Relaxed structures: R-3m RbSmS2(10-11) on I-42d CuInS2(110)

4 cells of RbSmS2(10-11) on 3 of CuInS2(110), with [01-1-1] along [1-10]; the film is strained by +4.3% and −2.9% in the plane and −0.1% along its normal. The learned potential PET-MAD placed the film on the substrate, for up to three pairs of terminations. DFT then relaxed up to 6 Å on each side of the interface, with the rest of the substrate held and the rest of the film rigid, and the same atoms of each slab alone.

The interface (36 Cu, 36 In, 24 Rb, 120 S and 24 Sm atoms), relaxed in r2SCAN+rVV10:
240
Lattice="4.4591 6.3681 0 -15.8712 6.3681 0 0 0 57.6" pbc="T T F"
S -5.731 3.769 6.759
S 1.046 3.769 6.759
S -8.048 10.137 6.759
S -1.075 0.843 6.883
S -10.17 7.211 6.883
S -3.393 7.211 6.883
In -12.204 5.997 7.491
In -5.427 5.997 7.491
In 1.35 5.997 7.491
Cu -0.854 2.984 7.559
Cu -9.948 9.352 7.559
Cu -3.172 9.352 7.559
Cu -4.719 3.312 8.741
Cu 2.058 3.312 8.741
Cu -7.037 9.68 8.741
S -9.212 3.916 8.828
S -2.435 3.916 8.828
S -11.529 10.284 8.828
In -15.804 6.399 8.908
In -9.027 6.399 8.908
In -2.251 6.399 8.908
S -13.542 7.344 9.048
S -6.765 7.344 9.048
S 0.012 7.344 9.048
S -5.639 4.064 10.734
S 1.138 4.064 10.734
S -7.957 10.432 10.734
In -1.183 3.179 10.843
Cu -12.465 6.367 10.843
Cu -5.688 6.367 10.843
Cu 1.089 6.367 10.843
In -10.278 9.547 10.843
In -3.501 9.547 10.843
S -1.186 0.704 10.968
S -10.28 7.072 10.968
S -3.504 7.072 10.968
S -13.684 7.072 12.68
S -6.908 7.072 12.68
S -0.131 7.072 12.68
Cu 0 0 12.793
In -4.547 3.184 12.793
In 2.229 3.184 12.793
Cu -9.095 6.368 12.793
Cu -2.318 6.368 12.793
In -6.865 9.552 12.793
S -9.008 4.072 12.905
S -2.231 4.072 12.905
S -11.325 10.441 12.905
S -1.072 0.888 14.623
S -10.167 7.256 14.623
S -3.39 7.256 14.623
Cu -7.936 3.184 14.736
Cu -1.159 3.184 14.736
In -12.483 6.368 14.736
In -5.706 6.368 14.736
In 1.071 6.368 14.736
Cu -10.253 9.552 14.736
S -5.749 3.888 14.849
S 1.028 3.888 14.849
S -8.066 10.256 14.849
S -9.137 3.888 16.567
S -2.36 3.888 16.567
S -11.455 10.256 16.567
In 0 0 16.68
Cu -4.547 3.184 16.68
Cu 2.229 3.184 16.68
In -9.095 6.368 16.68
In -2.318 6.368 16.68
Cu -6.865 9.552 16.68
S -13.555 7.256 16.793
S -6.778 7.256 16.793
S -0.001 7.256 16.793
S -5.619 4.072 18.51
S 1.157 4.072 18.51
S -7.937 10.441 18.51
In -7.936 3.184 18.623
In -1.159 3.184 18.623
Cu -12.483 6.368 18.623
Cu -5.706 6.368 18.623
Cu 1.071 6.368 18.623
In -10.253 9.552 18.623
S -1.202 0.704 18.736
S -10.296 7.072 18.736
S -3.519 7.072 18.736
S -13.684 7.072 20.454
S -6.908 7.072 20.454
S -0.131 7.072 20.454
Cu 0 0 20.567
In -4.547 3.184 20.567
In 2.229 3.184 20.567
Cu -9.095 6.368 20.567
Cu -2.318 6.368 20.567
In -6.865 9.552 20.567
S -9.008 4.072 20.68
S -2.231 4.072 20.68
S -11.325 10.441 20.68
S -1.072 0.888 22.397
S -10.167 7.256 22.397
S -3.39 7.256 22.397
Cu -7.936 3.184 22.51
Cu -1.159 3.184 22.51
In -12.483 6.368 22.51
In -5.706 6.368 22.51
In 1.071 6.368 22.51
Cu -10.253 9.552 22.51
S -5.749 3.888 22.623
S 1.028 3.888 22.623
S -8.066 10.256 22.623
S -2.4 3.905 24.248
S -9.127 3.899 24.336
Cu -4.536 3.128 24.411
In -9.062 6.359 24.429
S -11.383 10.222 24.39
In 4.383 6.34 24.478
In -2.349 6.376 24.468
Cu -13.62 9.573 24.492
Cu -6.867 9.616 24.509
S -13.602 7.227 24.564
S -0.027 7.244 24.582
S -6.778 7.31 24.555
S -5.57 4.095 26.182
S 1.079 4.372 26.187
In -1.126 3.208 26.25
In -7.879 3.271 26.415
Cu -5.715 6.375 26.36
In -10.04 9.58 26.438
S -1.347 0.748 26.479
Cu -12.564 6.343 26.521
S -10.355 7.074 26.467
S -3.553 7.177 26.479
S -7.742 10.376 26.524
Cu 0.793 6.798 26.724
In -13.291 9.093 27.2
Cu -8.846 6.034 27.683
Cu -1.763 6.644 27.765
Cu -11.284 12.42 27.784
S -2.026 4.433 28.11
In -4.388 3.746 28.335
S -13.849 7.066 28.288
S -6.838 6.588 28.353
In -6.641 8.99 28.445
S -11.453 10.272 28.378
S -8.967 3.931 28.535
S -0.048 7.636 28.7
Rb 0.62 4.461 29.803
Rb -11.412 5.907 29.895
S -4.449 5.068 30.429
S -7.245 8.989 30.832
S -1.395 2.177 30.855
S -9.919 11.893 31.029
Sm -6.895 5.972 31.469
Sm -3.923 2.567 31.649
Sm -9.788 9.381 31.821
Sm 3.5 6.115 31.873
S -6.693 3.351 32.507
S -9.5 6.561 32.453
S 0.676 6.355 32.592
S -12.454 9.719 32.56
Rb -2.682 6.518 32.858
Rb -5.425 9.796 33.285
Rb 0.17 3.359 33.417
Rb -12.81 6.644 33.454
S -6.03 6.673 33.997
S -3.193 3.472 34.146
S -8.885 9.877 34.286
S -0.301 0.333 34.373
Sm -5.834 3.997 35.049
Sm -8.655 7.175 35.099
Sm 1.437 7.193 35.161
Sm -11.574 10.367 35.179
S -8.482 4.548 36.068
S 1.683 4.548 36.068
S -11.335 7.732 36.068
S -1.17 7.732 36.068
Rb -1.623 4.612 36.884
Rb -14.641 7.796 36.884
Rb -4.476 7.796 36.884
Rb -7.329 10.98 36.884
S -2.078 1.493 37.701
S -4.931 4.677 37.701
S -7.784 7.861 37.701
S -10.637 11.045 37.701
Sm -4.778 2.054 38.653
Sm -7.631 5.237 38.653
Sm 2.534 5.237 38.653
Sm -10.484 8.422 38.653
S -10.331 5.797 39.605
S -0.166 5.797 39.605
S -13.184 8.981 39.605
S -3.019 8.981 39.605
Rb -0.619 2.678 40.421
Rb -13.637 5.862 40.421
Rb -3.472 5.862 40.421
Rb -6.325 9.046 40.421
S -3.927 2.743 41.238
S -6.78 5.927 41.238
S 3.385 5.927 41.238
S -9.633 9.111 41.238
Sm -6.627 3.303 42.19
Sm -9.48 6.487 42.19
Sm 0.685 6.487 42.19
Sm -12.333 9.671 42.19
S -9.327 3.862 43.142
S 0.839 3.862 43.142
S -12.18 7.046 43.142
S -2.014 7.046 43.142
Rb 0.385 0.743 43.958
Rb -2.468 3.927 43.958
Rb -5.321 7.111 43.958
Rb -8.174 10.295 43.958
S -5.775 3.992 44.775
S -8.628 7.176 44.775
S 1.537 7.176 44.775
S -11.482 10.36 44.775
Sm -8.399 4.552 45.646
Sm 1.766 4.552 45.646
Sm -11.243 7.754 45.666
Sm -1.078 7.754 45.666
S -11.071 5.074 46.498
S -0.906 5.074 46.498
S -13.907 8.246 46.52
S -3.742 8.246 46.52
Rb -1.378 1.921 47.483
Rb -7.084 8.29 47.483
Rb -4.327 5.194 47.565
Rb -10.033 11.562 47.565
S -4.71 2.071 48.222
S -7.612 5.191 48.177
S 2.553 5.191 48.177
S -10.416 8.44 48.222
Sm -10.3 5.702 48.915
Sm -0.135 5.702 48.915
Sm -13.248 8.861 48.983
Sm -3.083 8.861 48.983
S 0.247 3.261 50.002
S -12.645 6.438 50.041
S -2.48 6.438 50.041
S -5.459 9.629 50.002
Rb -2.828 3.388 50.991
Rb -8.534 9.756 50.991

The strained slab of R-3m RbSmS2(10-11) alone (24 Rb, 48 S and 24 Sm atoms), relaxed in r2SCAN+rVV10:
96
Lattice="4.4591 6.3681 0 -15.8712 6.3681 0 0 0 34.56" pbc="T T F"
Rb -11.296 5.29 6.589
Rb -1.127 5.293 6.596
S -1.477 2.253 7.54
S -7.185 8.62 7.537
S -4.208 5.421 7.581
S -9.915 11.787 7.58
Sm -6.636 6.142 8.604
Sm 3.528 6.142 8.604
Sm -3.871 2.938 8.671
Sm -9.578 9.305 8.671
S -6.596 3.416 9.432
S -9.488 6.53 9.375
S 0.677 6.531 9.375
S -12.304 9.784 9.433
Rb 0.31 3.434 10.092
Rb -5.394 9.801 10.087
Rb -12.791 6.695 10.168
Rb -2.626 6.697 10.169
S -0.25 0.397 11.122
S -3.084 3.568 11.145
S -5.956 6.766 11.122
S -8.79 9.936 11.144
Sm -5.792 4.061 12.015
Sm -8.652 7.227 12.005
Sm 1.513 7.228 12.005
Sm -11.498 10.429 12.015
S -8.424 4.604 12.947
S 1.741 4.604 12.947
S -11.277 7.788 12.947
S -1.112 7.788 12.947
Rb -1.565 4.669 13.763
Rb -14.583 7.853 13.763
Rb -4.418 7.853 13.763
Rb -7.271 11.037 13.763
S -2.02 1.55 14.581
S -4.873 4.734 14.581
S -7.726 7.918 14.581
S -10.579 11.102 14.581
Sm -4.72 2.11 15.532
Sm -7.573 5.294 15.532
Sm 2.592 5.294 15.532
Sm -10.426 8.478 15.532
S -10.273 5.853 16.484
S -0.108 5.853 16.484
S -13.126 9.037 16.484
S -2.961 9.037 16.484
Rb -0.561 2.734 17.3
Rb -13.579 5.918 17.3
Rb -3.414 5.918 17.3
Rb -6.267 9.102 17.3
S -3.869 2.799 18.117
S -6.722 5.983 18.117
S 3.443 5.983 18.117
S -9.575 9.167 18.117
Sm -6.569 3.359 19.069
Sm -9.422 6.543 19.069
Sm 0.743 6.543 19.069
Sm -12.275 9.727 19.069
S -9.269 3.919 20.021
S 0.897 3.919 20.021
S -12.122 7.103 20.021
S -1.957 7.103 20.021
Rb 0.443 0.799 20.837
Rb -2.41 3.983 20.837
Rb -5.263 7.167 20.837
Rb -8.116 10.351 20.837
S -5.717 4.048 21.654
S -8.57 7.232 21.654
S 1.595 7.232 21.654
S -11.423 10.416 21.654
Sm -8.341 4.609 22.526
Sm 1.824 4.608 22.526
Sm -11.185 7.811 22.545
Sm -1.02 7.811 22.545
S -11.013 5.13 23.377
S -0.848 5.13 23.377
S -13.849 8.302 23.399
S -3.684 8.302 23.399
Rb -1.32 1.978 24.362
Rb -4.269 5.25 24.444
Rb -7.026 8.346 24.362
Rb -9.975 11.618 24.444
S -4.652 2.128 25.102
S -7.554 5.247 25.056
S 2.611 5.247 25.056
S -10.358 8.496 25.102
Sm -10.242 5.758 25.794
Sm -0.077 5.758 25.794
Sm -13.19 8.917 25.862
Sm -3.025 8.917 25.862
S 0.305 3.317 26.882
S -12.587 6.494 26.92
S -2.422 6.494 26.92
S -5.401 9.686 26.882
Rb -2.77 3.444 27.871
Rb -8.476 9.812 27.871
